Relaxed crystal structures

CdSnF4 (C2/c), relaxed in r2SCAN:
{"group": "C2/c", "cell": {"a": 13.347, "b": 5.308, "c": 5.537, "beta": 112.33}, "sites": [["Cd", "4c", 0.25, 0.25, 0], ["Sn", "4e", 0, 0.2423, 0.25], ["F", "8f", 0.0889, 0.0772, 0.9885], ["F", "8f", 0.1789, 0.4091, 0.607]]}

KHgSnF7 (P-31c), relaxed in r2SCAN:
{"group": "P-31c", "cell": {"a": 6.503, "c": 8.289}, "sites": [["Sn", "2c", "1/3", "2/3", 0.25], ["K", "2d", "2/3", "1/3", 0.25], ["Hg", "2b", 0, 0, 0], ["F", "2a", 0, 0, 0.25], ["F", "12i", 0.327, 0.4145, 0.1129]]}

Cu2SnF6 (C2/m), relaxed in r2SCAN:
{"group": "C2/m", "cell": {"a": 5.403, "b": 9.019, "c": 5.004, "beta": 100.32}, "sites": [["Sn", "2a", 0, 0, 0], ["Cu", "4h", 0, 0.3584, 0.5], ["F", "4i", 0.7335, 0, 0.2166], ["F", "8j", 0.182, 0.1576, 0.2456]]}

CsCuSnF6 (I-4m2), relaxed in r2SCAN:
{"group": "I-4m2", "cell": {"a": 6.671, "c": 7.812}, "sites": [["Sn", "2a", 0, 0, 0], ["Cu", "2b", 0, 0, 0.5], ["Cs", "2c", 0, 0.5, 0.25], ["F", "4e", 0, 0, 0.2597], ["F", "8g", 0.2078, 0.2078, 0]]}

Sn2SF2 (P-3m1), relaxed in r2SCAN:
{"group": "P-3m1", "cell": {"a": 4.051, "c": 6.994}, "sites": [["S", "1a", 0, 0, 0], ["Sn", "2d", "1/3", "2/3", 0.2485], ["F", "2d", "1/3", "2/3", 0.6302]]}

SnIF (Pnma), relaxed in r2SCAN:
{"group": "Pnma", "cell": {"a": 8.42, "b": 4.175, "c": 9.878}, "sites": [["Sn", "4c", 0.1472, 0.25, 0.1044], ["F", "4c", 0.9094, 0.25, 0.0332], ["I", "4c", 0.4656, 0.25, 0.8142]]}
